Relaxed structures from a DFT study of interstitial H in amorphous In-Ga oxide (In:Ga = 1:5)

They can include metastable forms and reference structures, such as a clean host or a free molecule. Learned potentials proposed many of the starting structures, and made any amorphous part.

A periodic cell (Ga60HIn12O108, charge +1), relaxed in HSE06:
181
Lattice="12.9709 0 0 0 12.9709 0 0 0 12.9709" pbc="T T T"
O 8.405 0.3 0.011
O 5.877 1.811 0.074
O 7.536 8.282 0.122
O 5.967 11.012 0.066
Ga 6.56 12.874 0.135
Ga 0.228 3.355 0.156
O 9.272 10.705 0.243
O 6.304 5.271 0.324
O 12.882 6.196 0.345
Ga 11.832 7.704 0.338
O 12.758 9.307 0.327
Ga 4.067 1.201 0.41
O 2.449 7.646 0.383
Ga 9.131 1.973 0.53
Ga 4.751 6.26 0.531
O 0.104 11.767 0.5
O 2.756 12.787 0.452
O 10.307 5.353 0.667
Ga 0.981 0.349 0.786
O 1.739 4.267 0.762
O 8.054 3.352 1.068
In 6.005 3.442 1.475
O 12.129 3.573 1.583
Ga 5.066 10.965 1.68
O 5.249 12.839 1.678
O 3.688 2.167 1.946
Ga 11.908 5.438 1.924
Ga 0.042 10.421 1.904
Ga 9.617 10.727 2.049
O 9.973 1.716 2.147
O 4.391 4.855 2.118
O 5.05 7.388 2.06
O 11.314 7.414 2.119
O 0.402 1.197 2.246
Ga 2.816 3.778 2.223
In 8.947 4.844 2.174
In 7.048 8.28 2.231
In 2.803 8.241 2.341
O 3.514 10.221 2.414
Ga 11.765 2.084 2.654
O 8.35 6.735 2.72
O 11.339 10.722 2.688
O 0.905 8.987 2.822
O 8.943 9.213 2.787
O 6.316 10.198 2.786
O 8.697 12.06 2.987
O 0.379 5.975 3.08
O 1.003 11.622 3.063
O 6.216 2.406 3.244
O 10.653 5.14 3.439
In 4.832 0.943 3.522
Ga 9.858 7.687 3.486
Ga 4.812 6.271 3.622
Ga 12.794 7.675 3.586
O 11.392 0.463 3.704
Ga 9.594 0.572 3.698
O 3.042 6.796 3.757
Ga 2.582 11.078 3.81
Ga 0.18 0.072 3.943
O 7.715 4.533 3.937
Ga 7.29 11.255 3.931
O 2.17 3.928 3.986
O 12.168 2.874 4.323
O 11.348 8.392 4.446
O 3.538 12.515 4.351
Ga 1.616 5.728 4.545
O 6.293 7.442 4.497
O 6.303 12.649 4.647
Ga 7.228 2.948 4.657
O 1.336 1.202 4.768
O 8.691 1.775 4.767
In 11.353 10.39 4.777
Ga 11.349 4.376 4.926
Ga 7.614 6.139 4.852
O 3.96 2.07 5.141
O 5.037 5.146 5.064
Ga 0.872 2.935 5.192
O 9.194 7.076 5.203
O 0.776 7.271 5.24
O 7.808 10.271 5.364
O 2.202 10.337 5.462
O 12.501 11.938 5.509
Ga 3.832 3.823 5.56
O 0.058 4.795 5.695
O 9.627 12.535 5.739
Ga 2.885 0.657 5.765
O 2.597 5.206 6.188
O 6.742 2.285 6.345
In 6.655 8.821 6.305
Ga 8.19 0.947 6.378
Ga 5.769 12.171 6.365
O 10.384 4.274 6.535
Ga 1.427 8.357 6.528
O 10.323 9.973 6.519
O 5.219 10.394 6.463
O 7.813 5.514 6.618
O 3.27 8.199 6.637
O 12.925 9.5 6.671
Ga 9.598 6.112 6.843
Ga 3.509 10.02 6.801
Ga 0.846 11.209 6.838
Ga 11.162 12.726 6.828
Ga 8.771 11.031 6.876
O 1.588 2.673 6.953
In 4.215 6.353 6.965
O 11.341 6.849 7.011
O 1.79 12.788 6.968
O 4.331 0.062 7.061
O 11.724 1.519 7.115
Ga 12.913 5.913 7.193
O 7.372 12.474 7.246
Ga 11.363 8.663 7.291
O 4.421 3.861 7.412
Ga 10.507 2.778 7.637
O 5.896 7.374 7.561
O 9.034 1.619 7.892
Ga 5.891 2.879 7.901
O 7.81 9.778 7.938
O 0.939 7.294 8.022
O 2.163 10.3 8.041
In 0.635 1.103 8.119
O 12.533 12.05 8.056
In 2.339 4.144 8.242
O 9.91 11.982 8.266
O 0.188 4.754 8.611
In 7.197 6.103 8.563
O 9.17 6.759 8.61
O 7.139 3.97 8.803
Ga 3.94 0.236 8.863
O 3.319 5.936 8.851
O 5.218 1.608 9.147
O 11.143 8.882 9.124
Ga 8.888 0.278 9.349
In 11.483 10.954 9.408
O 2.326 0.854 9.459
O 10.352 3.181 9.456
Ga 2.07 7.085 9.493
Ga 7.705 10.101 9.697
O 3.965 11.536 9.719
Ga 8.503 3.231 9.814
Ga 2.381 10.478 9.901
O 12.92 1.757 9.986
Ga 10.128 7.559 10.064
O 7.767 1.616 10.308
O 2.282 3.623 10.268
Ga 12.687 5.246 10.319
O 2.694 8.619 10.295
O 8.281 11.719 10.408
O 0.636 10.762 10.48
O 10.281 0.463 10.639
O 10.976 5.919 10.603
O 6.663 6.523 10.577
O 8.6 8.744 10.639
O 6.098 9.714 10.565
Ga 11.282 2.06 10.748
Ga 1.711 1.899 10.849
Ga 5.964 1.74 10.882
O 1.13 6.303 10.915
O 5.571 3.649 11.055
O 8.547 4.459 11.217
Ga 5.03 11.124 11.294
Ga 3.747 3.871 11.37
O 11.03 11.024 11.389
Ga 6.508 8.134 11.518
O 5.591 12.939 11.458
O 12.319 3.948 11.589
Ga 6.817 4.971 11.567
Ga 9.496 12.098 11.835
O 3.398 2.102 11.913
Ga 10.348 4.636 11.967
Ga 3.323 8.646 12.036
O 3.381 10.48 12.037
O 10.549 8.039 12.066
Ga 12.713 10.661 12.053
O 10.302 2.667 12.248
O 3.528 5.435 12.308
O 4.907 7.806 12.363
O 0.74 1.688 12.497
Ga 9.082 9.024 12.453
Ga 1.69 6 12.74
H 2.872 11.931 12.943

A periodic cell (Ga60HIn12O108, charge +1), relaxed in r2SCAN:
181
Lattice="12.9709 0 0 0 12.9709 0 0 0 12.9709" pbc="T T T"
O 8.424 0.27 0.038
O 5.901 1.789 0.056
O 7.528 8.244 0.141
O 5.955 10.963 0.073
Ga 6.58 12.836 0.14
O 9.232 10.677 0.215
Ga 0.22 3.13 0.334
O 12.855 6.221 0.349
Ga 11.846 7.75 0.342
O 12.797 9.338 0.342
Ga 4.082 1.173 0.386
O 6.279 5.284 0.355
O 2.425 7.596 0.399
Ga 4.705 6.256 0.546
O 0.018 11.819 0.515
O 2.764 12.759 0.482
Ga 9.105 1.956 0.586
O 10.243 5.467 0.667
Ga 0.987 0.348 0.765
O 1.684 4.211 0.79
O 8.027 3.367 1.043
In 5.969 3.434 1.473
O 11.948 3.675 1.574
Ga 5.051 10.946 1.687
O 5.264 12.823 1.665
O 0.46 1.658 1.881
O 3.753 2.183 1.919
Ga 11.896 5.519 1.926
Ga 0.013 10.475 1.928
Ga 9.583 10.71 2.007
O 4.349 4.864 2.137
O 5.016 7.398 2.07
O 11.315 7.492 2.133
O 9.908 1.78 2.249
Ga 2.79 3.749 2.224
In 8.952 4.835 2.177
In 7.028 8.269 2.254
In 2.76 8.235 2.353
O 3.477 10.228 2.382
Ga 11.757 2.134 2.637
O 11.294 10.728 2.672
O 8.324 6.723 2.778
O 8.929 9.219 2.829
O 6.296 10.195 2.812
O 0.898 9.08 2.878
O 1.02 11.774 2.977
O 8.701 12.065 2.963
O 0.381 6.055 3.076
O 6.267 2.379 3.234
O 11.499 0.428 3.502
In 4.851 0.931 3.503
O 10.639 5.279 3.494
Ga 9.85 7.662 3.53
Ga 4.785 6.267 3.625
Ga 12.77 7.759 3.633
Ga 9.662 0.523 3.748
O 3.029 6.819 3.806
Ga 2.547 11.089 3.779
Ga 7.306 11.253 3.926
O 2.142 3.936 3.984
O 7.789 4.503 3.973
Ga 0.14 12.931 4.148
O 12.103 2.872 4.333
O 3.551 12.5 4.338
O 6.266 7.434 4.5
O 11.303 8.447 4.503
O 1.335 1.227 4.609
Ga 7.264 2.923 4.649
Ga 1.586 5.752 4.552
O 6.316 12.654 4.635
O 8.711 1.695 4.849
In 10.997 10.474 4.76
Ga 11.32 4.405 4.932
Ga 7.595 6.125 4.856
O 3.959 2.068 5.105
Ga 0.845 2.938 5.145
O 5.051 5.122 5.051
O 9.126 7.135 5.274
O 0.748 7.292 5.256
O 2.181 10.338 5.434
O 7.845 10.257 5.356
Ga 3.82 3.819 5.54
O 12.473 11.807 5.508
O 9.804 12.324 5.548
Ga 2.868 0.672 5.717
O 0.049 4.784 5.693
O 2.591 5.207 6.187
O 6.689 2.313 6.344
In 6.675 8.783 6.28
Ga 5.731 12.137 6.322
Ga 8.057 1.004 6.44
O 5.214 10.358 6.397
O 10.362 4.254 6.545
O 7.773 5.48 6.629
Ga 1.405 8.282 6.609
O 10.29 9.911 6.628
O 3.245 8.185 6.692
O 12.959 9.446 6.845
Ga 3.496 10.011 6.765
Ga 0.842 11.15 6.837
O 1.699 12.794 6.827
O 1.608 2.639 6.877
Ga 9.56 6.088 6.866
Ga 8.744 10.988 6.916
Ga 11.147 12.676 6.856
O 4.302 0.037 7.041
O 11.696 1.487 7.037
In 4.22 6.338 6.979
O 11.323 6.788 7.002
Ga 12.865 5.823 7.249
O 7.369 12.441 7.187
Ga 11.366 8.6 7.297
O 4.405 3.846 7.404
Ga 10.508 2.753 7.643
O 5.886 7.382 7.585
O 9.031 1.58 7.891
Ga 5.874 2.897 7.936
O 7.754 9.768 7.957
O 2.207 10.362 8.047
In 0.62 1.09 8.066
O 0.93 7.174 8.064
O 12.532 12.035 8.057
In 2.329 4.113 8.219
O 9.888 11.986 8.237
O 0.149 4.63 8.629
In 7.175 6.09 8.593
O 9.166 6.711 8.641
O 7.147 3.95 8.822
Ga 3.963 0.218 8.858
O 3.343 5.892 8.879
O 11.156 8.806 9.148
O 5.239 1.586 9.155
Ga 8.918 0.285 9.386
O 2.325 0.829 9.39
In 11.511 10.877 9.393
O 10.352 3.155 9.462
Ga 2.073 7.014 9.535
Ga 7.698 10.078 9.723
O 3.995 11.529 9.723
O 12.91 1.813 9.882
Ga 8.517 3.237 9.859
Ga 2.399 10.469 9.919
Ga 10.148 7.498 10.093
O 2.292 3.598 10.244
O 7.784 1.607 10.334
O 2.657 8.583 10.299
Ga 12.69 5.124 10.363
O 8.297 11.707 10.409
O 0.64 10.767 10.478
O 10.995 5.857 10.635
O 6.623 6.502 10.6
O 8.58 8.697 10.64
O 6.086 9.689 10.577
O 10.325 0.458 10.654
Ga 1.699 1.875 10.783
Ga 11.331 2.084 10.794
Ga 5.976 1.726 10.911
O 1.123 6.215 10.933
O 5.576 3.641 11.063
O 8.552 4.476 11.242
Ga 5.028 11.1 11.302
Ga 3.745 3.845 11.363
O 11.024 10.981 11.378
Ga 6.487 8.113 11.539
O 5.617 12.905 11.461
Ga 6.817 4.962 11.608
O 12.314 3.848 11.668
Ga 9.522 12.086 11.837
O 3.411 2.059 11.882
Ga 10.362 4.611 12.036
Ga 3.277 8.617 12.048
O 3.339 10.461 11.999
O 10.569 8.046 12.051
Ga 12.717 10.686 12.058
O 0.709 1.573 12.34
O 10.26 2.641 12.284
O 3.5 5.39 12.33
O 4.875 7.802 12.377
Ga 9.07 8.983 12.444
Ga 1.65 5.926 12.764
H 2.867 11.912 12.946

A periodic cell (Ga60HIn12O108, charge +1), relaxed in HSE06:
181
Lattice="12.9709 0 0 0 12.9709 0 0 0 12.9709" pbc="T T T"
O 8.411 0.278 0.033
O 5.886 1.8 0.067
O 7.524 8.26 0.129
O 5.938 10.991 0.075
Ga 6.565 12.855 0.143
O 9.249 10.682 0.212
Ga 0.222 3.133 0.333
O 6.275 5.254 0.332
Ga 11.829 7.74 0.348
Ga 4.073 1.192 0.391
O 12.857 6.227 0.358
O 2.435 7.599 0.399
O 12.754 9.341 0.353
Ga 4.716 6.238 0.548
O 0.05 11.804 0.519
O 2.767 12.767 0.476
Ga 9.117 1.954 0.589
Ga 0.988 0.351 0.747
O 10.246 5.45 0.668
O 1.68 4.215 0.8
O 8.045 3.352 1.097
In 5.987 3.43 1.476
O 11.955 3.662 1.574
Ga 5.056 10.957 1.697
O 5.262 12.83 1.677
O 0.45 1.637 1.875
O 3.733 2.177 1.93
Ga 11.898 5.505 1.928
Ga 0.004 10.475 1.936
Ga 9.585 10.709 2.008
O 4.365 4.853 2.131
O 5.044 7.38 2.066
O 11.305 7.472 2.135
O 9.94 1.726 2.227
Ga 2.799 3.756 2.225
In 8.957 4.849 2.184
In 7.037 8.267 2.237
In 2.758 8.243 2.345
O 3.492 10.222 2.405
Ga 11.769 2.126 2.645
O 11.29 10.746 2.684
O 8.322 6.726 2.771
O 8.93 9.21 2.803
O 6.31 10.188 2.794
O 0.897 9.068 2.854
O 1.01 11.754 3.006
O 8.703 12.05 2.975
O 0.37 6.049 3.085
O 6.236 2.396 3.248
In 4.838 0.939 3.506
O 10.644 5.241 3.481
Ga 9.854 7.673 3.518
O 11.505 0.445 3.553
Ga 4.791 6.274 3.624
Ga 12.772 7.756 3.624
Ga 9.667 0.508 3.742
O 3.032 6.819 3.774
Ga 2.55 11.09 3.788
Ga 7.301 11.243 3.927
O 2.147 3.944 3.982
O 7.791 4.505 3.979
Ga 0.147 12.927 4.166
O 12.128 2.882 4.332
O 3.541 12.511 4.334
Ga 1.591 5.759 4.547
O 6.28 7.432 4.516
O 11.311 8.468 4.475
O 1.335 1.226 4.626
Ga 7.268 2.921 4.64
O 6.291 12.632 4.623
O 8.693 1.669 4.833
In 11.021 10.479 4.773
Ga 11.335 4.406 4.93
Ga 7.611 6.13 4.857
O 3.949 2.072 5.116
Ga 0.861 2.944 5.143
O 5.037 5.137 5.052
O 9.168 7.098 5.245
O 0.765 7.308 5.236
O 7.825 10.244 5.358
O 2.185 10.348 5.444
Ga 3.824 3.826 5.543
O 12.479 11.806 5.527
O 9.814 12.301 5.555
Ga 2.868 0.667 5.72
O 0.051 4.801 5.696
O 2.594 5.211 6.182
O 6.7 2.327 6.345
In 6.647 8.791 6.288
Ga 5.727 12.13 6.317
Ga 8.05 1.006 6.437
O 5.202 10.356 6.408
O 10.378 4.254 6.544
O 7.795 5.504 6.632
Ga 1.4 8.279 6.605
O 10.287 9.893 6.619
O 3.237 8.188 6.693
Ga 3.486 10.01 6.773
O 1.695 12.804 6.838
O 1.585 2.657 6.889
Ga 9.578 6.093 6.862
O 12.966 9.448 6.856
Ga 8.747 10.979 6.904
Ga 0.847 11.155 6.856
Ga 11.146 12.668 6.866
O 4.299 0.023 7.041
In 4.206 6.343 6.984
O 11.332 6.8 7.014
O 11.691 1.475 7.054
O 7.371 12.438 7.161
Ga 12.862 5.821 7.256
Ga 11.374 8.608 7.313
O 4.402 3.852 7.403
Ga 10.506 2.748 7.636
O 5.885 7.363 7.571
O 9.037 1.569 7.879
Ga 5.871 2.906 7.932
O 7.742 9.777 7.953
In 0.616 1.098 8.067
O 0.929 7.175 8.058
O 2.213 10.371 8.06
O 12.53 12.03 8.069
In 2.328 4.118 8.215
O 9.891 11.976 8.238
O 0.156 4.649 8.643
In 7.191 6.101 8.582
O 9.175 6.719 8.639
O 7.145 3.962 8.816
Ga 3.951 0.218 8.852
O 3.324 5.896 8.866
O 5.232 1.587 9.138
O 11.159 8.819 9.158
Ga 8.923 0.282 9.377
O 2.32 0.839 9.386
In 11.518 10.88 9.404
O 10.34 3.149 9.452
Ga 2.06 7.012 9.535
Ga 7.697 10.082 9.719
O 3.984 11.541 9.738
O 12.904 1.808 9.884
Ga 8.509 3.236 9.853
Ga 2.4 10.462 9.932
Ga 10.147 7.505 10.095
O 2.305 3.593 10.229
O 7.772 1.607 10.304
O 2.654 8.573 10.301
Ga 12.683 5.13 10.374
O 8.299 11.709 10.4
O 0.642 10.75 10.495
O 10.988 5.859 10.641
O 6.64 6.506 10.588
O 8.587 8.711 10.634
O 6.092 9.697 10.586
O 10.307 0.47 10.656
Ga 1.696 1.883 10.777
Ga 11.321 2.088 10.784
Ga 5.971 1.723 10.887
O 1.124 6.211 10.939
O 5.568 3.632 11.047
O 8.54 4.459 11.244
Ga 5.026 11.108 11.305
Ga 3.741 3.843 11.363
O 11.033 11.015 11.376
Ga 6.484 8.111 11.533
O 5.613 12.92 11.463
Ga 6.806 4.957 11.582
O 12.31 3.848 11.668
Ga 9.51 12.094 11.832
O 3.399 2.07 11.889
Ga 10.354 4.608 12.035
Ga 3.289 8.605 12.041
O 3.347 10.446 11.993
O 10.555 8.042 12.057
Ga 12.711 10.68 12.067
O 0.713 1.583 12.337
O 10.253 2.644 12.275
O 3.496 5.379 12.341
O 4.878 7.776 12.365
Ga 9.065 8.995 12.437
Ga 1.65 5.93 12.772
H 2.872 11.926 12.943

A periodic cell (Ga60HIn12O108, charge +1), relaxed in r2SCAN:
181
Lattice="12.9709 0 0 0 12.9709 0 0 0 12.9709" pbc="T T T"
O 8.41 0.258 0.026
O 5.85 1.753 0.03
O 7.518 8.233 0.12
O 5.856 10.943 0.072
H 9.845 6.389 0.2
O 9.199 10.682 0.22
Ga 6.543 12.817 0.155
Ga 0.175 3.105 0.326
O 6.254 5.244 0.337
O 12.837 6.225 0.346
O 12.823 9.408 0.344
Ga 3.989 1.24 0.356
O 2.406 7.572 0.385
Ga 11.933 7.822 0.377
O 10.026 5.464 0.461
Ga 9.081 1.931 0.568
Ga 4.688 6.234 0.556
O 0.051 11.901 0.558
O 2.877 12.86 0.746
Ga 1.147 0.384 0.781
O 1.617 4.228 0.816
O 8.025 3.362 1.03
In 5.935 3.408 1.451
O 11.826 3.75 1.5
Ga 5.016 10.979 1.711
O 0.383 1.727 1.798
O 5.498 12.783 1.802
O 3.89 2.354 1.877
Ga 0.033 10.546 1.944
Ga 12.051 5.534 1.998
O 5.024 7.44 2.048
Ga 9.576 10.71 2.007
O 4.316 4.973 2.136
O 11.324 7.403 2.113
O 9.886 1.8 2.242
Ga 2.797 3.821 2.208
In 8.964 4.753 2.234
In 7.038 8.27 2.247
In 2.771 8.257 2.327
O 3.48 10.229 2.435
Ga 11.727 2.156 2.606
O 8.368 6.693 2.673
O 11.29 10.738 2.667
O 8.95 9.194 2.806
O 6.296 10.183 2.81
O 0.898 9.095 2.853
O 8.711 12.056 2.98
O 0.478 6.116 3.084
O 1.001 11.778 3.054
O 6.286 2.424 3.245
O 11.489 0.458 3.512
In 4.891 0.939 3.487
O 10.675 5.255 3.455
Ga 9.859 7.63 3.493
Ga 4.792 6.32 3.613
Ga 9.656 0.527 3.745
Ga 12.812 7.804 3.674
Ga 2.556 11.111 3.805
O 3.056 6.906 3.853
Ga 7.273 11.272 3.914
O 2.16 3.977 3.97
O 7.841 4.499 4.024
Ga 0.116 12.948 4.193
O 12.125 2.905 4.281
O 3.583 12.514 4.338
O 1.344 1.252 4.547
O 6.302 7.446 4.473
O 11.3 8.447 4.463
Ga 1.644 5.796 4.577
Ga 7.277 2.918 4.67
In 10.965 10.47 4.747
O 6.357 12.692 4.684
O 8.737 1.711 4.852
Ga 11.319 4.399 4.934
Ga 7.574 6.115 4.882
O 5.073 5.156 5.032
O 3.963 2.088 5.061
Ga 0.867 2.96 5.095
O 9.148 7.081 5.221
O 0.759 7.314 5.283
O 7.83 10.267 5.347
Ga 3.855 3.836 5.51
O 2.181 10.347 5.461
O 12.426 11.806 5.526
O 9.765 12.337 5.575
Ga 2.873 0.695 5.686
O 0.051 4.804 5.665
O 2.611 5.218 6.176
O 6.696 2.28 6.342
In 6.654 8.808 6.276
Ga 5.729 12.158 6.346
Ga 8.075 0.964 6.42
O 5.205 10.38 6.414
O 10.367 4.256 6.54
O 7.776 5.483 6.636
Ga 1.412 8.307 6.642
O 10.264 9.877 6.604
O 3.246 8.207 6.749
O 1.604 2.642 6.83
Ga 9.563 6.093 6.847
Ga 3.489 10.041 6.808
O 1.662 12.814 6.756
O 12.953 9.456 6.861
Ga 8.736 10.977 6.915
Ga 0.837 11.159 6.852
Ga 11.135 12.666 6.867
O 4.282 0.063 7.023
O 11.689 1.484 7.01
In 4.217 6.352 6.987
O 11.317 6.803 6.996
Ga 12.854 5.826 7.224
O 7.368 12.437 7.235
Ga 11.366 8.613 7.315
O 4.405 3.833 7.371
Ga 10.511 2.745 7.633
O 5.893 7.381 7.57
O 9.034 1.573 7.883
Ga 5.858 2.869 7.915
In 0.616 1.098 8.033
O 7.754 9.746 7.953
O 0.919 7.153 8.052
O 2.193 10.396 8.079
O 12.531 12.046 8.069
In 2.329 4.089 8.18
O 9.893 11.957 8.236
O 0.131 4.614 8.59
In 7.17 6.083 8.588
O 9.153 6.728 8.608
Ga 3.958 0.218 8.847
O 7.128 3.94 8.773
O 3.346 5.853 8.87
O 5.223 1.588 9.145
O 11.176 8.812 9.167
O 2.316 0.852 9.338
Ga 8.888 0.243 9.364
In 11.541 10.892 9.438
O 10.341 3.146 9.458
Ga 2.057 6.961 9.514
Ga 7.704 10.052 9.721
O 4.027 11.538 9.681
Ga 8.478 3.181 9.78
O 12.898 1.805 9.855
Ga 10.13 7.498 10.048
Ga 2.424 10.46 9.972
O 2.26 3.614 10.206
O 2.616 8.52 10.248
O 7.766 1.568 10.298
Ga 12.686 5.107 10.322
O 8.314 11.671 10.401
O 0.637 10.793 10.482
O 10.318 0.42 10.622
O 10.986 5.868 10.58
O 6.662 6.499 10.601
O 8.67 8.712 10.629
O 6.107 9.666 10.586
Ga 1.701 1.876 10.752
Ga 11.319 2.022 10.76
Ga 5.953 1.69 10.907
O 1.103 6.184 10.924
O 5.581 3.634 11.024
O 8.529 4.422 11.165
Ga 3.747 3.857 11.291
Ga 4.999 11.095 11.299
O 11.04 10.977 11.428
O 5.698 12.857 11.413
O 12.268 3.847 11.631
Ga 6.813 4.938 11.592
Ga 6.449 8.097 11.55
O 3.43 2.068 11.781
O 3.312 10.367 11.83
Ga 9.511 12.077 11.836
Ga 10.345 4.509 11.854
Ga 3.253 8.55 11.988
Ga 12.771 10.798 12.089
O 10.485 7.896 12.233
O 0.745 1.584 12.314
O 10.251 2.597 12.261
O 3.477 5.347 12.331
O 4.843 7.734 12.344
Ga 9.06 8.999 12.447
Ga 1.639 5.901 12.75

A periodic cell (Ga60HIn12O108, charge +1), relaxed in HSE06:
181
Lattice="12.9709 0 0 0 12.9709 0 0 0 12.9709" pbc="T T T"
O 8.399 0.264 0.022
O 5.838 1.76 0.029
O 7.507 8.25 0.113
O 5.844 10.97 0.074
H 9.866 6.388 0.191
O 9.226 10.682 0.216
Ga 6.531 12.833 0.156
Ga 0.178 3.107 0.33
O 6.245 5.209 0.317
Ga 3.978 1.261 0.354
O 12.841 6.233 0.364
O 2.417 7.574 0.389
Ga 11.921 7.816 0.396
O 12.785 9.411 0.356
O 10.007 5.459 0.453
Ga 9.091 1.928 0.574
Ga 4.696 6.216 0.56
O 0.074 11.889 0.559
O 2.873 12.879 0.735
Ga 1.145 0.388 0.763
O 1.615 4.231 0.827
O 8.037 3.345 1.083
In 5.944 3.395 1.453
O 11.836 3.742 1.502
Ga 5.024 10.989 1.719
O 0.375 1.713 1.786
O 5.499 12.79 1.812
O 3.89 2.364 1.877
Ga 12.054 5.52 2.009
O 5.046 7.428 2.045
Ga 0.026 10.547 1.951
Ga 9.581 10.712 2.007
O 4.329 4.972 2.136
O 11.315 7.381 2.126
O 9.915 1.748 2.225
Ga 2.808 3.832 2.21
In 8.959 4.774 2.238
In 7.04 8.271 2.237
In 2.773 8.267 2.321
O 3.494 10.226 2.45
Ga 11.736 2.149 2.613
O 8.357 6.698 2.687
O 11.287 10.754 2.679
O 0.897 9.084 2.831
O 8.952 9.186 2.776
O 6.309 10.179 2.797
O 8.713 12.042 2.991
O 0.466 6.111 3.1
O 0.995 11.763 3.075
O 6.259 2.436 3.258
O 10.674 5.214 3.442
In 4.887 0.941 3.492
Ga 9.865 7.648 3.484
O 11.498 0.472 3.554
Ga 4.795 6.327 3.614
Ga 9.664 0.51 3.744
Ga 12.819 7.805 3.674
O 3.056 6.907 3.824
Ga 2.559 11.113 3.807
Ga 7.272 11.262 3.917
O 2.166 3.983 3.971
O 7.838 4.498 4.026
Ga 0.125 12.946 4.208
O 12.147 2.913 4.279
O 3.573 12.526 4.328
O 11.311 8.475 4.44
O 6.312 7.447 4.488
O 1.345 1.251 4.566
Ga 1.648 5.803 4.577
Ga 7.28 2.915 4.662
O 6.334 12.668 4.676
O 8.717 1.682 4.841
In 10.993 10.483 4.76
Ga 11.329 4.396 4.931
Ga 7.599 6.127 4.867
O 5.049 5.173 5.038
O 3.954 2.091 5.071
Ga 0.88 2.966 5.096
O 9.191 7.055 5.196
O 0.773 7.328 5.272
O 7.814 10.255 5.352
Ga 3.852 3.841 5.51
O 2.188 10.36 5.467
O 12.44 11.807 5.543
O 9.785 12.313 5.574
Ga 2.875 0.688 5.688
O 0.048 4.819 5.667
O 2.607 5.222 6.175
O 6.702 2.294 6.342
In 6.635 8.812 6.288
Ga 5.729 12.147 6.345
Ga 8.065 0.972 6.423
O 5.198 10.374 6.429
O 10.378 4.252 6.536
O 7.794 5.512 6.628
Ga 1.408 8.305 6.644
O 10.267 9.867 6.595
O 3.24 8.207 6.743
O 1.577 2.661 6.843
Ga 9.578 6.096 6.839
Ga 3.483 10.037 6.809
O 1.664 12.824 6.77
O 12.963 9.46 6.871
Ga 8.742 10.968 6.906
Ga 0.847 11.165 6.867
Ga 11.137 12.658 6.878
O 4.284 0.048 7.024
O 11.685 1.473 7.028
In 4.203 6.356 6.986
O 11.323 6.813 7.006
Ga 12.851 5.825 7.229
O 7.373 12.433 7.21
Ga 11.374 8.62 7.32
O 4.396 3.836 7.368
Ga 10.508 2.74 7.628
O 5.889 7.363 7.558
O 9.038 1.565 7.874
Ga 5.85 2.877 7.911
In 0.612 1.104 8.036
O 0.916 7.154 8.05
O 7.75 9.752 7.953
O 2.202 10.397 8.086
O 12.533 12.04 8.08
In 2.326 4.095 8.176
O 9.898 11.95 8.236
O 0.134 4.635 8.604
In 7.18 6.088 8.573
O 9.155 6.732 8.6
Ga 3.945 0.218 8.842
O 7.125 3.95 8.761
O 3.327 5.858 8.855
O 5.213 1.588 9.132
O 11.179 8.819 9.169
O 2.31 0.862 9.335
Ga 8.896 0.241 9.359
O 10.327 3.143 9.447
In 11.555 10.887 9.442
Ga 2.042 6.956 9.515
Ga 7.711 10.052 9.722
O 4.014 11.549 9.696
Ga 8.468 3.179 9.771
O 12.89 1.804 9.855
Ga 10.125 7.501 10.035
Ga 2.426 10.449 9.982
O 2.271 3.612 10.19
O 7.752 1.568 10.268
Ga 12.674 5.115 10.332
O 2.611 8.506 10.252
O 8.318 11.673 10.394
O 0.642 10.772 10.497
O 10.3 0.436 10.627
O 10.975 5.876 10.583
O 6.679 6.5 10.589
O 8.69 8.722 10.629
O 6.12 9.67 10.595
Ga 1.696 1.887 10.745
Ga 11.308 2.029 10.753
Ga 5.947 1.688 10.888
O 1.101 6.177 10.933
O 5.57 3.629 11.005
O 8.515 4.404 11.164
Ga 3.741 3.859 11.289
Ga 4.999 11.101 11.3
O 11.052 11.012 11.417
O 5.692 12.867 11.414
Ga 6.446 8.092 11.546
O 12.255 3.852 11.631
Ga 6.8 4.933 11.568
O 3.418 2.081 11.783
O 3.328 10.344 11.822
Ga 9.502 12.082 11.832
Ga 10.331 4.507 11.852
Ga 3.263 8.533 11.981
Ga 12.766 10.791 12.096
O 0.746 1.598 12.309
O 10.242 2.601 12.257
O 3.472 5.338 12.341
O 4.846 7.705 12.332
O 10.469 7.884 12.266
Ga 9.058 8.998 12.451
Ga 1.638 5.904 12.759
